Hf4Ru3Ir (I4/mmm)

The starting structure is a guess, made by putting other elements into another crystal's structure, and relaxing or resizing it with learned potentials.

Method
We optimised the atoms and lattice with plane-wave r2SCAN in our DFT code, keeping the symmetry. We then ran the hybrid HSE06 (our DFT code) on the result. For comparison we relaxed it with PBEsol (our DFT code).

Computing times, on virtual CPUs of a shared AMD EPYC server
Method | k-points | One run
r2SCAN (our DFT code) | 9×9×9 | 93 s on 1 CPU
r2SCAN (VASP) | 9×9×9 | not given
PBEsol (our DFT code) | 9×9×9 | 59 s on 1 CPU
r2SCAN+rVV10 (our DFT code) | 9×9×9 | 54 s on 1 CPU
HSE06 (our DFT code) | 9×9×9 | 47 s on 16 CPUs
HISS (our DFT code) | 9×9×9 | 55 s on 16 CPUs
One run is the wall time to compute the 8-atom cell from scratch, at fixed geometry with those k-points, plus any analysis of its bands, orbitals and charges, which differs between methods.

HSE06 tends to make a metal's bands too wide and its moments too large, so a GGA is often nearer to measurement. The density of states is a broadened average over interpolated bands, and can be 20% or more from the value at the Fermi level itself.

Properties
Property | Method and value
Formation energy (eV/atom) | r2SCAN gives −0.883, PBEsol gives −0.781
Volume per atom (Å³) | r2SCAN gives 16.97, PBEsol gives 16.65
Bulk modulus (GPa) | PBEsol gives 215
Density of states at E_F (states/eV per atom) | r2SCAN gives 0.50, HSE06 gives 0.39, PBEsol gives 0.56
Shear modulus (GPa) | PBEsol gives 72
Debye temperature from elasticity (K) | PBEsol gives 286

It has no band gap in r2SCAN, and the states at the Fermi level are mainly Ru d and Hf d. It has none in HSE06 or HISS either.

Stability
At 0 K, PBEsol finds no imaginary vibration at the zone centre.

Structure
The crystal is tetragonal (I4/mmm). Its primitive cell in JSON:
{"lattice_angstrom": [[0.0, -4.5902, 0.0], [-4.5902, 0.0, 0.0], [2.2951, -2.2951, -6.4421]], "species": ["Ru", "Ru", "Ru", "Hf", "Hf", "Hf", "Hf", "Ir"], "fractional": [[0.0, 0.0, 0.0], [0.2499, 0.7501, 0.5002], [0.7501, 0.2499, 0.4998], [0.6256, 0.8744, 0.7487], [0.3744, 0.1256, 0.2513], [0.1256, 0.3744, 0.7487], [0.8744, 0.6256, 0.2513], [0.5, 0.5, 0.0]]}